Relaxed structures from a DFT study of these cases:
- interstitial H in MoN (Pnma)
- a neutral Mo vacancy in MoN (Pnma)
- H trapped at a vacancy of Mo in MoN (Pnma)
- a neutral N vacancy in MoN (Pnma)
- H trapped at a vacancy of N in MoN (Pnma)
- H migration by the interstitial mechanism in MoN (Pnma)

They can include metastable forms, forms that only their symmetry keeps from distorting, and reference structures, such as a clean host or a free molecule. Many lattices were held, and may come from another functional. Learned potentials proposed many of the starting structures, and made any amorphous part.

A perfect crystal (MoN), loosely relaxed in PBEsol with the lattice free:
{"group": "Pnma", "cell": {"a": 5.617, "b": 2.836, "c": 4.94}, "sites": [["Mo", "4c", 0.0009, 0.75, 0.7679], ["N", "4c", 0.2388, 0.25, 0.5833]]}

A perfect crystal (MoN), loosely relaxed in RPBE with the lattice free:
{"group": "Pnma", "cell": {"a": 5.67, "b": 2.88, "c": 5.038}, "sites": [["Mo", "4c", 0.0001, 0.25, 0.7732], ["N", "4c", 0.2369, 0.75, 0.5832]]}

A perfect crystal (MoN), loosely relaxed in r2SCAN+rVV10 with the lattice free:
{"group": "Pnma", "cell": {"a": 5.621, "b": 2.851, "c": 5.01}, "sites": [["Mo", "4c", 0.0019, 0.25, 0.223], ["N", "4c", 0.2334, 0.25, 0.5819]]}

A perfect crystal (MoN), loosely relaxed in r2SCAN with the lattice free:
{"group": "Pnma", "cell": {"a": 5.624, "b": 2.857, "c": 5.022}, "sites": [["Mo", "4c", 0.0019, 0.25, 0.2223], ["N", "4c", 0.2335, 0.25, 0.582]]}

A supercell (1 H, 48 Mo and 48 N atoms), relaxed in r2SCAN:
97
Lattice="-5.6243 -8.5706 0 -5.6243 8.5706 0 -5.6243 0 -10.0441" pbc="T T T"
N -12.583 -3.578 -9.64
N -12.534 -0.708 -9.632
N -6.965 -0.713 -9.633
N -12.593 2.149 -9.639
N -6.91 2.149 -9.626
N -12.525 5.017 -9.632
Mo -8.415 -4.932 -8.919
Mo -8.429 -2.178 -8.935
Mo -14.032 -2.091 -8.924
Mo -14.058 0.672 -8.932
Mo -8.433 0.769 -8.911
Mo -8.432 3.526 -8.934
Mo -11.243 -4.939 -8.664
Mo -5.618 0.68 -8.69
Mo -11.252 0.774 -8.668
Mo -11.244 6.483 -8.657
Mo -11.229 -2.187 -8.642
Mo -11.231 3.525 -8.64
N -9.696 -6.354 -7.982
N -9.761 -0.688 -7.97
N -9.756 5.019 -7.97
N -9.741 -3.584 -7.909
N -9.748 2.123 -7.907
N -9.698 7.779 -7.923
N -7.169 -2.156 -7.129
N -12.705 -2.148 -7.117
N -12.785 0.708 -7.129
N -7.155 0.714 -7.139
H -5.04 0.713 -7.111
N -12.703 3.567 -7.114
N -7.166 3.573 -7.129
Mo -11.26 -3.633 -6.401
Mo -5.652 -0.842 -6.359
Mo -11.257 -0.658 -6.432
Mo -11.268 2.069 -6.4
Mo -5.645 2.251 -6.386
Mo -11.254 5.051 -6.435
Mo -8.444 -6.387 -6.122
Mo -8.444 -3.627 -6.148
Mo -14.065 -0.769 -6.144
Mo -8.455 -0.669 -6.128
Mo -8.46 2.086 -6.146
Mo -8.442 5.038 -6.127
N -9.931 -2.154 -5.462
N -9.935 3.568 -5.463
N -9.944 -5.003 -5.39
N -9.948 0.709 -5.392
N -4.284 0.704 -5.413
N -9.945 6.419 -5.393
N -6.944 -6.425 -4.573
N -6.926 -3.567 -4.645
N -12.543 -0.71 -4.644
N -6.95 -0.712 -4.583
N -6.928 2.148 -4.648
N -6.952 5.004 -4.578
Mo -8.427 -4.951 -3.886
Mo -8.432 -2.188 -3.917
Mo -2.795 0.669 -3.902
Mo -8.433 0.766 -3.883
Mo -8.433 3.528 -3.917
Mo -8.427 6.48 -3.887
Mo -5.617 -4.936 -3.642
Mo -5.612 -2.192 -3.614
Mo -11.24 -2.083 -3.645
Mo -11.234 0.66 -3.604
Mo -5.616 0.777 -3.638
Mo -5.611 3.514 -3.612
N -9.78 -3.557 -2.922
N -4.094 -3.582 -2.912
N -9.718 -0.729 -2.913
N -4.154 -0.699 -2.919
N -4.092 2.13 -2.908
N -9.785 2.161 -2.923
N -7.09 -7.88 -2.09
N -7.147 -4.989 -2.103
N -7.096 -2.165 -2.096
N -7.148 0.726 -2.104
N -7.096 3.55 -2.097
N -7.147 6.441 -2.105
Mo -5.635 -6.375 -1.393
Mo -5.629 -3.637 -1.376
Mo -11.253 -0.782 -1.375
Mo -5.636 -0.666 -1.4
Mo -5.63 2.08 -1.377
Mo -5.635 5.051 -1.401
Mo -8.45 -3.537 -1.103
Mo -8.433 -0.763 -1.133
Mo -2.829 -0.67 -1.106
Mo -2.811 2.09 -1.132
Mo -8.45 2.182 -1.106
Mo -8.432 4.953 -1.132
N -4.313 -4.979 -0.37
N -4.299 -2.163 -0.443
N -9.938 -2.129 -0.371
N -9.932 0.693 -0.437
N -4.321 0.732 -0.376
N -4.299 3.548 -0.443

A supercell (1 H, 48 Mo and 48 N atoms), relaxed in r2SCAN:
97
Lattice="-5.6243 -8.5706 0 -5.6243 8.5706 0 -5.6243 0 -10.0441" pbc="T T T"
N -12.454 2.139 -9.756
N -12.562 -3.566 -9.675
N -6.939 -0.72 -9.673
N -12.556 -0.716 -9.605
N -6.948 2.14 -9.601
N -12.558 4.996 -9.606
Mo -8.444 -4.982 -8.881
Mo -14.053 -2.173 -8.909
Mo -8.428 -2.12 -8.945
Mo -14.069 0.704 -8.918
Mo -8.435 0.682 -8.915
Mo -8.435 3.605 -8.945
Mo -11.243 -2.207 -8.676
Mo -5.641 0.648 -8.659
Mo -11.237 3.505 -8.672
Mo -11.263 -4.936 -8.637
Mo -11.23 0.771 -8.644
Mo -11.238 6.488 -8.644
H -13.506 2.133 -8.116
N -9.893 -6.44 -7.983
N -9.772 -0.736 -7.955
N -9.776 4.994 -7.954
N -9.72 -3.563 -7.927
N -9.716 2.159 -7.934
N -9.721 7.881 -7.931
N -12.77 -2.153 -7.128
N -7.099 -2.119 -7.126
N -12.665 0.696 -7.082
N -7.157 0.702 -7.12
N -12.73 3.605 -7.097
N -7.108 3.596 -7.12
Mo -11.256 -3.512 -6.396
Mo -11.245 -0.781 -6.427
Mo -5.634 -0.655 -6.397
Mo -5.653 2.097 -6.42
Mo -11.249 2.207 -6.397
Mo -11.245 4.971 -6.423
Mo -8.428 -3.52 -6.155
Mo -14.051 -0.661 -6.159
Mo -8.438 2.197 -6.153
Mo -8.447 -6.465 -6.124
Mo -8.451 -0.757 -6.121
Mo -8.449 4.959 -6.123
N -9.919 -4.982 -5.471
N -9.923 0.736 -5.466
N -9.914 6.46 -5.461
N -9.934 -2.168 -5.387
N -4.311 0.702 -5.405
N -9.939 3.556 -5.394
N -6.976 -6.431 -4.613
N -6.901 -3.572 -4.611
N -12.527 -0.728 -4.611
N -6.97 -0.72 -4.61
N -6.917 2.135 -4.608
N -6.97 4.993 -4.611
Mo -8.429 -4.947 -3.92
Mo -8.418 -2.206 -3.886
Mo -2.793 0.645 -3.9
Mo -8.431 0.759 -3.912
Mo -8.422 3.506 -3.889
Mo -8.428 6.478 -3.912
Mo -5.62 0.668 -3.656
Mo -5.622 -5.05 -3.639
Mo -11.247 -2.195 -3.641
Mo -5.604 -2.108 -3.62
Mo -11.23 0.753 -3.617
Mo -5.603 3.603 -3.629
N -4.107 2.117 -2.965
N -9.747 -3.556 -2.891
N -4.127 -3.599 -2.947
N -9.755 -0.74 -2.947
N -4.121 -0.693 -2.891
N -9.743 2.159 -2.88
N -7.084 -7.855 -2.101
N -7.156 -4.994 -2.106
N -7.077 -2.141 -2.096
N -7.159 0.719 -2.109
N -7.084 3.571 -2.105
N -7.159 6.432 -2.1
Mo -5.632 -6.364 -1.376
Mo -5.626 -3.62 -1.41
Mo -11.252 -0.772 -1.409
Mo -5.632 -0.653 -1.385
Mo -5.622 2.09 -1.432
Mo -5.634 5.064 -1.381
Mo -8.445 -3.513 -1.13
Mo -8.435 -0.756 -1.121
Mo -2.821 -0.656 -1.127
Mo -2.816 2.097 -1.11
Mo -8.441 2.197 -1.102
Mo -8.437 4.938 -1.117
N -4.319 -4.986 -0.371
N -9.945 -2.136 -0.379
N -4.301 -2.141 -0.442
N -9.921 0.71 -0.435
N -4.317 0.722 -0.386
N -4.296 3.575 -0.45

A supercell (1 H, 48 Mo and 48 N atoms), relaxed in r2SCAN:
97
Lattice="-5.6243 -8.5706 0 -5.6243 8.5706 0 -5.6243 0 -10.0441" pbc="T T T"
N -12.612 -3.566 -9.64
N -12.546 -0.711 -9.623
N -6.99 -0.716 -9.636
N -12.612 2.141 -9.631
N -6.923 2.145 -9.627
N -12.544 4.997 -9.631
Mo -8.438 -4.94 -8.935
Mo -8.445 -2.203 -8.915
Mo -14.064 -2.085 -8.935
Mo -14.067 0.655 -8.906
Mo -8.442 0.771 -8.941
Mo -8.444 3.513 -8.917
Mo -11.26 -4.932 -8.675
Mo -11.259 0.775 -8.665
Mo -11.261 6.482 -8.676
Mo -11.246 -2.199 -8.637
Mo -5.637 0.653 -8.63
Mo -11.242 3.512 -8.633
N -9.78 -6.403 -7.963
N -9.77 -0.7 -7.976
N -9.77 5.014 -7.972
N -9.756 -3.595 -7.901
N -9.753 2.115 -7.902
N -9.762 7.818 -7.888
N -12.714 -2.158 -7.122
N -7.181 -2.169 -7.13
N -12.79 0.702 -7.116
N -7.113 0.704 -7.125
N -12.713 3.567 -7.117
N -7.181 3.574 -7.129
H -4.209 0.867 -6.492
Mo -11.269 -3.643 -6.393
Mo -5.688 -0.864 -6.394
Mo -11.256 -0.659 -6.427
Mo -11.263 2.057 -6.389
Mo -5.702 2.266 -6.431
Mo -11.262 5.044 -6.429
Mo -14.041 -0.848 -6.15
Mo -8.399 -6.31 -6.132
Mo -8.456 -3.634 -6.146
Mo -8.46 -0.665 -6.123
Mo -8.467 2.069 -6.142
Mo -8.454 5.042 -6.121
N -9.933 -2.157 -5.468
N -4.336 0.644 -5.46
N -9.933 3.555 -5.469
N -9.959 -5.019 -5.383
N -9.952 0.702 -5.381
N -9.96 6.412 -5.381
N -6.949 -6.424 -4.569
N -6.937 -3.572 -4.646
N -12.547 -0.725 -4.644
N -6.972 -0.722 -4.572
N -6.944 2.15 -4.642
N -6.967 4.998 -4.575
Mo -8.437 -4.942 -3.874
Mo -8.45 -2.192 -3.908
Mo -2.807 0.664 -3.904
Mo -8.443 0.767 -3.878
Mo -8.451 3.526 -3.908
Mo -8.436 6.479 -3.875
Mo -5.619 -4.936 -3.613
Mo -5.64 -2.199 -3.637
Mo -11.239 -2.087 -3.613
Mo -11.26 0.656 -3.635
Mo -5.642 0.778 -3.597
Mo -5.64 3.514 -3.637
N -9.797 -3.594 -2.917
N -4.107 -3.544 -2.907
N -9.731 -0.69 -2.907
N -4.178 -0.724 -2.926
N -9.798 2.124 -2.917
N -4.11 2.16 -2.915
N -7.172 -7.864 -2.103
N -7.097 -4.973 -2.095
N -7.173 -2.151 -2.098
N -7.094 0.74 -2.092
N -7.172 3.562 -2.097
N -7.098 6.455 -2.096
Mo -5.651 -6.474 -1.395
Mo -5.647 -3.499 -1.375
Mo -5.651 -0.763 -1.395
Mo -11.269 -0.646 -1.373
Mo -5.644 2.214 -1.373
Mo -5.653 4.952 -1.397
Mo -8.471 -3.613 -1.104
Mo -2.844 -0.751 -1.107
Mo -8.45 -0.653 -1.125
Mo -8.47 2.103 -1.096
Mo -2.824 2.202 -1.137
Mo -8.449 5.062 -1.135
N -4.314 -4.97 -0.431
N -4.332 -2.155 -0.374
N -9.937 -2.113 -0.431
N -9.958 0.699 -0.367
N -4.314 0.745 -0.437
N -4.334 3.554 -0.374

A supercell (1 H, 48 Mo and 48 N atoms), relaxed in r2SCAN:
97
Lattice="-5.6243 -8.5706 0 -5.6243 8.5706 0 -5.6243 0 -10.0441" pbc="T T T"
N -12.551 -0.699 -9.67
N -6.924 2.151 -9.678
N -12.547 5.005 -9.681
N -12.579 -3.551 -9.602
N -6.954 -0.699 -9.602
N -12.584 2.15 -9.593
Mo -14.078 0.665 -8.954
Mo -8.431 -4.932 -8.913
Mo -8.428 -2.191 -8.939
Mo -14.056 -2.074 -8.912
Mo -8.428 0.783 -8.914
Mo -8.427 3.529 -8.94
Mo -11.237 -2.072 -8.676
Mo -5.618 0.791 -8.674
Mo -11.234 3.65 -8.676
Mo -11.249 -5.045 -8.637
Mo -11.226 0.664 -8.646
Mo -11.249 6.378 -8.637
N -9.724 -6.406 -7.943
N -9.784 -3.564 -7.945
N -9.702 -0.709 -7.942
N -9.769 2.158 -7.947
N -9.72 5.011 -7.938
N -9.791 7.859 -7.946
N -12.754 -2.106 -7.164
N -7.122 0.742 -7.167
N -12.752 3.602 -7.168
N -7.114 -2.153 -7.085
N -12.757 0.757 -7.088
N -7.113 3.558 -7.084
Mo -11.262 -3.516 -6.427
Mo -11.197 -0.839 -6.393
Mo -5.647 -0.652 -6.427
Mo -5.634 2.082 -6.402
Mo -11.225 2.258 -6.426
Mo -11.25 4.947 -6.402
Mo -8.477 -6.284 -6.153
Mo -8.425 -0.64 -6.155
Mo -8.433 5.057 -6.153
Mo -8.451 -3.627 -6.123
Mo -8.45 2.077 -6.127
Mo -8.518 7.717 -6.124
H -12.698 0.568 -6.044
N -9.986 -5 -5.425
N -9.88 -2.133 -5.433
N -9.969 0.696 -5.436
N -4.28 0.736 -5.425
N -9.884 3.591 -5.429
N -9.982 6.396 -5.422
N -6.915 -6.392 -4.626
N -6.97 -3.594 -4.611
N -12.602 -0.75 -4.621
N -6.908 -0.69 -4.611
N -6.97 2.118 -4.609
N -6.913 5.021 -4.614
Mo -8.442 -5.052 -3.875
Mo -8.412 -2.084 -3.914
Mo -8.439 0.654 -3.885
Mo -2.806 0.773 -3.921
Mo -8.416 3.625 -3.914
Mo -8.44 6.362 -3.875
Mo -5.619 -4.958 -3.645
Mo -5.614 -2.185 -3.613
Mo -11.243 -2.106 -3.65
Mo -11.239 0.676 -3.622
Mo -5.623 0.756 -3.641
Mo -5.615 3.534 -3.615
N -4.132 -0.701 -2.95
N -9.756 2.153 -2.954
N -9.752 -3.554 -2.946
N -4.129 -3.598 -2.883
N -9.753 -0.736 -2.89
N -4.131 2.123 -2.888
N -7.092 -7.858 -2.102
N -7.157 -5.013 -2.108
N -7.091 -2.143 -2.097
N -7.157 0.702 -2.103
N -7.091 3.567 -2.096
N -7.156 6.415 -2.108
Mo -5.628 -6.381 -1.409
Mo -5.64 -3.636 -1.376
Mo -11.264 -0.781 -1.386
Mo -5.627 -0.664 -1.401
Mo -5.639 2.075 -1.374
Mo -5.629 5.047 -1.403
Mo -8.443 -3.523 -1.109
Mo -8.444 -0.781 -1.136
Mo -2.817 -0.668 -1.109
Mo -2.821 2.079 -1.136
Mo -8.441 2.192 -1.108
Mo -8.447 4.934 -1.134
N -4.33 -5.005 -0.371
N -4.295 -2.152 -0.443
N -9.955 -2.146 -0.371
N -9.912 0.704 -0.448
N -4.33 0.707 -0.367
N -4.296 3.562 -0.443

A supercell (1 H, 48 Mo and 48 N atoms), relaxed in r2SCAN:
97
Lattice="-5.6243 -8.5706 0 -5.6243 8.5706 0 -5.6243 0 -10.0441" pbc="T T T"
N -12.539 -3.579 -9.634
N -12.592 -0.717 -9.646
N -6.915 -0.72 -9.634
N -6.989 2.144 -9.637
N -12.517 2.153 -9.646
N -12.597 5 -9.629
Mo -14.02 0.813 -8.996
Mo -8.424 -5.063 -8.913
Mo -14.016 -2.234 -8.923
Mo -8.443 -2.088 -8.934
Mo -8.436 0.646 -8.909
Mo -8.44 3.626 -8.931
Mo -11.254 -5.061 -8.668
Mo -11.248 0.648 -8.663
Mo -5.663 0.795 -8.683
Mo -11.275 6.351 -8.672
Mo -11.226 -2.091 -8.636
Mo -11.231 3.63 -8.639
N -9.762 -3.598 -7.977
N -9.763 2.118 -7.976
N -9.716 7.838 -7.988
N -9.746 -6.416 -7.917
N -9.755 -0.69 -7.9
N -9.745 5.037 -7.898
H -9.668 -8.441 -7.375
N -12.697 -2.145 -7.116
N -7.186 -2.143 -7.125
N -12.784 0.725 -7.126
N -7.1 0.718 -7.125
N -12.703 3.577 -7.121
N -7.16 3.577 -7.128
Mo -11.253 -3.631 -6.433
Mo -5.684 -0.795 -6.374
Mo -11.258 -0.635 -6.394
Mo -11.254 2.089 -6.432
Mo -5.645 2.217 -6.405
Mo -11.265 5.076 -6.396
Mo -8.439 -6.357 -6.156
Mo -8.458 -0.65 -6.152
Mo -8.448 -3.625 -6.128
Mo -14.018 -0.797 -6.056
Mo -8.448 2.099 -6.128
Mo -8.443 5.058 -6.149
N -9.928 -2.135 -5.462
N -4.287 0.71 -5.468
N -9.929 3.587 -5.461
N -9.948 -5.004 -5.392
N -9.948 0.724 -5.389
N -9.937 6.437 -5.386
N -6.922 -6.433 -4.652
N -6.917 4.994 -4.65
N -6.96 -3.577 -4.576
N -6.933 -0.724 -4.645
N -6.955 2.136 -4.579
N -12.566 -0.724 -4.549
Mo -8.431 -5.067 -3.887
Mo -8.438 -2.092 -3.917
Mo -8.434 0.655 -3.883
Mo -2.806 0.768 -3.907
Mo -8.432 3.625 -3.918
Mo -8.429 6.352 -3.858
Mo -5.62 -5.06 -3.65
Mo -11.241 -2.216 -3.634
Mo -5.616 -2.088 -3.616
Mo -5.62 0.644 -3.649
Mo -11.236 0.776 -3.605
Mo -5.609 3.626 -3.616
N -9.714 -3.561 -2.912
N -4.159 -3.59 -2.914
N -9.79 -0.732 -2.923
N -4.093 -0.703 -2.916
N -4.157 2.121 -2.923
N -9.717 2.161 -2.917
N -7.095 -7.828 -2.092
N -7.153 -5.013 -2.104
N -7.094 -2.118 -2.1
N -7.14 0.706 -2.106
N -7.095 3.605 -2.107
N -7.143 6.416 -2.09
Mo -5.632 -6.361 -1.372
Mo -5.638 -3.622 -1.4
Mo -11.256 -0.758 -1.395
Mo -5.628 -0.653 -1.382
Mo -5.636 2.1 -1.407
Mo -5.627 5.061 -1.366
Mo -8.432 2.216 -1.155
Mo -8.435 -3.513 -1.14
Mo -8.448 -0.759 -1.114
Mo -2.81 -0.655 -1.138
Mo -2.835 2.099 -1.104
Mo -8.453 4.961 -1.103
N -9.914 0.747 -0.453
N -4.318 -5.016 -0.369
N -9.94 -2.157 -0.357
N -4.304 -2.117 -0.445
N -4.324 0.693 -0.372
N -4.297 3.599 -0.443

A supercell (1 H, 48 Mo and 48 N atoms), relaxed in r2SCAN:
97
Lattice="-5.6243 -8.5706 0 -5.6243 8.5706 0 -5.6243 0 -10.0441" pbc="T T T"
N -12.555 -0.724 -9.654
N -6.94 2.121 -9.675
N -12.556 4.964 -9.675
N -12.572 -3.544 -9.597
N -6.948 -0.69 -9.598
N -12.523 2.174 -9.625
Mo -8.462 -4.922 -8.898
Mo -8.416 -2.198 -8.94
Mo -14.064 -2.083 -8.906
Mo -14.1 0.636 -8.893
Mo -8.43 0.779 -8.912
Mo -8.412 3.522 -8.941
Mo -11.237 -2.08 -8.661
Mo -5.625 0.782 -8.665
Mo -11.207 3.66 -8.653
Mo -11.247 -5.053 -8.644
Mo -11.189 0.615 -8.575
Mo -11.244 6.373 -8.645
N -9.725 -6.431 -7.939
N -9.779 -3.56 -7.947
N -9.702 -0.733 -7.926
N -9.773 2.159 -7.928
N -9.725 4.997 -7.94
N -9.798 7.866 -7.938
N -12.765 3.588 -7.153
N -7.096 -2.163 -7.107
N -12.765 -2.122 -7.141
N -12.709 0.691 -7.097
N -7.148 0.74 -7.136
N -7.103 3.552 -7.104
Mo -11.264 -3.524 -6.429
Mo -11.245 -0.787 -6.374
Mo -5.646 -0.661 -6.427
Mo -5.623 2.086 -6.393
Mo -11.258 2.197 -6.418
Mo -11.247 4.945 -6.391
Mo -8.437 -3.561 -6.158
Mo -14.064 -0.711 -6.156
Mo -8.441 -6.437 -6.139
Mo -8.444 -0.727 -6.126
Mo -8.437 2.154 -6.14
Mo -8.447 4.998 -6.134
N -9.931 -4.987 -5.462
N -9.93 -2.17 -5.402
N -9.926 0.723 -5.447
N -4.306 0.692 -5.419
N -9.93 3.554 -5.41
N -9.942 6.444 -5.447
N -6.966 -6.421 -4.612
N -6.904 -3.572 -4.613
N -12.532 -0.723 -4.609
N -6.958 -0.704 -4.612
N -6.908 2.141 -4.608
N -6.959 5.008 -4.623
Mo -8.424 -4.945 -3.914
Mo -8.421 -2.183 -3.9
Mo -2.798 0.666 -3.916
Mo -8.427 0.763 -3.899
Mo -8.427 3.535 -3.904
Mo -8.427 6.468 -3.899
Mo -5.609 3.645 -3.673
Mo -5.622 -5.052 -3.613
Mo -11.242 -2.197 -3.612
Mo -5.612 -2.077 -3.644
Mo -5.615 0.66 -3.625
Mo -11.238 0.773 -3.648
N -4.125 2.148 -2.977
N -9.723 -3.568 -2.886
N -4.146 -3.571 -2.949
N -9.766 -0.713 -2.946
N -4.103 -0.71 -2.885
N -9.736 2.149 -2.893
N -7.13 -7.861 -2.143
N -7.115 -5.009 -2.07
N -7.131 -2.134 -2.137
N -7.1 0.718 -2.062
N -7.121 3.57 -2.148
N -7.117 6.41 -2.07
Mo -5.589 2.225 -1.478
Mo -5.639 -6.49 -1.38
Mo -5.635 -3.517 -1.403
Mo -5.622 -0.783 -1.377
Mo -11.259 -0.671 -1.403
Mo -5.627 4.942 -1.381
Mo -8.438 -3.513 -1.099
Mo -8.453 -0.783 -1.124
Mo -2.814 -0.662 -1.1
Mo -2.819 2.068 -1.135
Mo -8.488 2.22 -1.147
Mo -8.45 4.926 -1.133
N -4.365 -4.999 -0.409
N -9.963 -2.148 -0.406
N -4.268 -2.147 -0.407
N -9.913 0.71 -0.404
N -4.34 0.705 -0.409
N -4.263 3.573 -0.414
H -6.789 1.243 -0.07

A supercell (1 H, 48 Mo and 48 N atoms), relaxed in r2SCAN:
97
Lattice="-5.6243 -8.5706 0 -5.6243 8.5706 0 -5.6243 0 -10.0441" pbc="T T T"
N -12.524 -0.725 -9.653
N -6.934 2.151 -9.651
N -12.631 -3.579 -9.642
N -7.003 -0.752 -9.639
N -12.587 2.119 -9.649
N -12.52 5.023 -9.649
Mo -8.393 -4.893 -8.945
Mo -8.435 -2.215 -8.918
Mo -14.055 -2.093 -8.936
Mo -14.02 0.585 -8.935
Mo -8.456 0.777 -8.93
Mo -8.457 3.492 -8.915
Mo -11.314 -4.854 -8.707
Mo -11.248 -2.182 -8.68
Mo -5.703 0.559 -8.739
Mo -11.255 3.509 -8.665
Mo -11.237 0.761 -8.634
Mo -11.233 6.455 -8.641
H -10.447 -6.433 -8.105
N -9.764 -0.737 -7.981
N -9.764 4.975 -7.979
N -9.342 -6.449 -7.903
N -9.758 -3.571 -7.916
N -9.766 2.158 -7.905
N -9.755 7.886 -7.917
N -12.773 -2.132 -7.131
N -7.088 -2.142 -7.125
N -12.692 0.705 -7.102
N -7.167 0.717 -7.129
N -12.757 3.596 -7.111
N -7.106 3.579 -7.133
Mo -11.265 -3.502 -6.409
Mo -11.249 -0.771 -6.431
Mo -5.64 -0.638 -6.411
Mo -5.651 2.087 -6.377
Mo -11.259 2.218 -6.394
Mo -11.248 4.948 -6.427
Mo -8.44 -3.519 -6.158
Mo -14.063 -0.661 -6.156
Mo -8.451 2.199 -6.167
Mo -8.413 -6.463 -6.059
Mo -8.446 -0.76 -6.132
Mo -8.446 4.969 -6.128
N -9.925 -5.002 -5.465
N -9.932 0.724 -5.463
N -9.929 6.448 -5.466
N -9.938 -2.145 -5.398
N -4.303 0.725 -5.398
N -9.935 3.579 -5.392
N -6.924 -3.574 -4.651
N -6.92 2.142 -4.665
N -12.547 -0.717 -4.649
N -6.958 -0.709 -4.586
N -6.961 5.006 -4.583
N -6.933 -6.422 -4.54
Mo -8.43 -4.943 -3.899
Mo -8.427 -2.201 -3.89
Mo -2.795 0.651 -3.87
Mo -8.436 0.769 -3.924
Mo -8.425 3.514 -3.891
Mo -8.438 6.484 -3.917
Mo -11.241 -2.094 -3.652
Mo -5.614 -4.937 -3.623
Mo -5.617 -2.193 -3.633
Mo -11.239 0.653 -3.604
Mo -5.618 0.767 -3.647
Mo -5.615 3.518 -3.632
N -9.784 -3.571 -2.927
N -4.096 -3.571 -2.916
N -9.718 -0.719 -2.918
N -4.16 -0.709 -2.926
N -9.785 2.145 -2.923
N -4.101 2.139 -2.926
N -7.107 -7.875 -2.058
N -7.137 -4.98 -2.123
N -7.109 -2.171 -2.086
N -7.137 0.725 -2.141
N -7.1 3.557 -2.077
N -7.139 6.457 -2.144
Mo -5.63 -6.387 -1.39
Mo -5.629 -3.635 -1.352
Mo -11.253 -0.76 -1.356
Mo -5.636 -0.679 -1.409
Mo -5.632 2.083 -1.393
Mo -5.638 5.053 -1.409
Mo -8.435 -0.682 -1.153
Mo -8.434 5.047 -1.152
Mo -8.466 -3.626 -1.115
Mo -2.838 -0.765 -1.115
Mo -8.443 2.092 -1.11
Mo -2.818 2.187 -1.14
N -4.27 -4.999 -0.395
N -4.336 -2.17 -0.412
N -9.91 -2.131 -0.414
N -9.949 0.7 -0.389
N -4.295 0.728 -0.419
N -4.351 3.543 -0.416

A supercell (1 H, 48 Mo and 48 N atoms), relaxed in r2SCAN:
97
Lattice="-5.6243 -8.5706 0 -5.6243 8.5706 0 -5.6243 0 -10.0441" pbc="T T T"
N -12.557 -0.701 -9.686
N -6.925 2.151 -9.678
N -12.553 5 -9.678
N -12.578 -3.547 -9.603
N -6.949 -0.698 -9.6
N -12.587 2.15 -9.611
Mo -14.081 0.671 -9.053
Mo -8.434 -4.937 -8.916
Mo -8.427 -2.189 -8.937
Mo -14.061 -2.076 -8.922
Mo -8.425 0.78 -8.916
Mo -8.426 3.531 -8.938
Mo -11.238 -2.07 -8.672
Mo -11.22 0.666 -8.654
Mo -5.61 0.792 -8.674
Mo -11.236 3.643 -8.671
Mo -11.246 -5.04 -8.638
Mo -11.249 6.376 -8.638
N -9.724 -6.403 -7.951
N -9.784 7.856 -7.956
N -9.78 -3.557 -7.941
N -9.712 -0.706 -7.944
N -9.768 2.155 -7.941
N -9.726 5.009 -7.942
N -12.761 -2.111 -7.164
H -13.695 0.7 -7.209
N -7.117 0.74 -7.167
N -12.758 3.596 -7.164
N -7.109 -2.15 -7.085
N -12.607 0.708 -7.051
N -7.108 3.558 -7.086
Mo -11.262 -3.509 -6.432
Mo -11.229 -0.808 -6.399
Mo -5.633 -0.648 -6.434
Mo -5.626 2.078 -6.403
Mo -11.238 2.24 -6.424
Mo -11.251 4.942 -6.399
Mo -8.436 -0.645 -6.155
Mo -8.44 5.051 -6.154
Mo -8.47 -6.283 -6.102
Mo -8.442 -3.619 -6.121
Mo -8.441 2.081 -6.124
Mo -8.47 7.721 -6.072
N -9.977 -4.986 -5.423
N -9.89 -2.14 -5.427
N -9.968 0.713 -5.439
N -4.273 0.717 -5.416
N -9.891 3.574 -5.425
N -9.976 6.413 -5.422
N -6.931 -6.392 -4.639
N -6.949 -3.596 -4.586
N -12.578 -0.756 -4.582
N -6.921 -0.695 -4.643
N -6.947 2.113 -4.585
N -6.926 5.014 -4.645
Mo -8.441 -5.043 -3.855
Mo -8.414 -2.098 -3.921
Mo -8.438 0.652 -3.889
Mo -2.793 0.758 -3.911
Mo -8.416 3.611 -3.917
Mo -8.438 6.349 -3.862
Mo -5.617 -5.049 -3.642
Mo -11.242 -2.207 -3.64
Mo -5.61 -2.108 -3.619
Mo -5.615 0.658 -3.635
Mo -11.24 0.754 -3.629
Mo -5.612 3.612 -3.62
N -9.719 -3.559 -2.916
N -4.158 -3.599 -2.909
N -9.791 -0.739 -2.929
N -4.093 -0.709 -2.922
N -4.161 2.12 -2.917
N -9.725 2.15 -2.935
N -7.09 -7.841 -2.1
N -7.154 -5.018 -2.102
N -7.094 -2.129 -2.106
N -7.153 0.689 -2.109
N -7.095 3.585 -2.106
N -7.154 6.399 -2.102
Mo -5.629 -6.377 -1.394
Mo -5.643 -3.622 -1.395
Mo -11.271 -0.77 -1.409
Mo -5.623 -0.669 -1.388
Mo -5.643 2.089 -1.4
Mo -5.627 5.045 -1.38
Mo -8.453 -0.798 -1.165
Mo -8.442 -3.524 -1.108
Mo -2.812 -0.666 -1.109
Mo -2.824 2.085 -1.135
Mo -8.444 2.21 -1.139
Mo -8.451 4.938 -1.132
N -9.93 0.713 -0.473
N -4.333 -5.001 -0.376
N -9.959 -2.145 -0.378
N -4.293 -2.142 -0.438
N -4.323 0.712 -0.381
N -4.295 3.567 -0.439
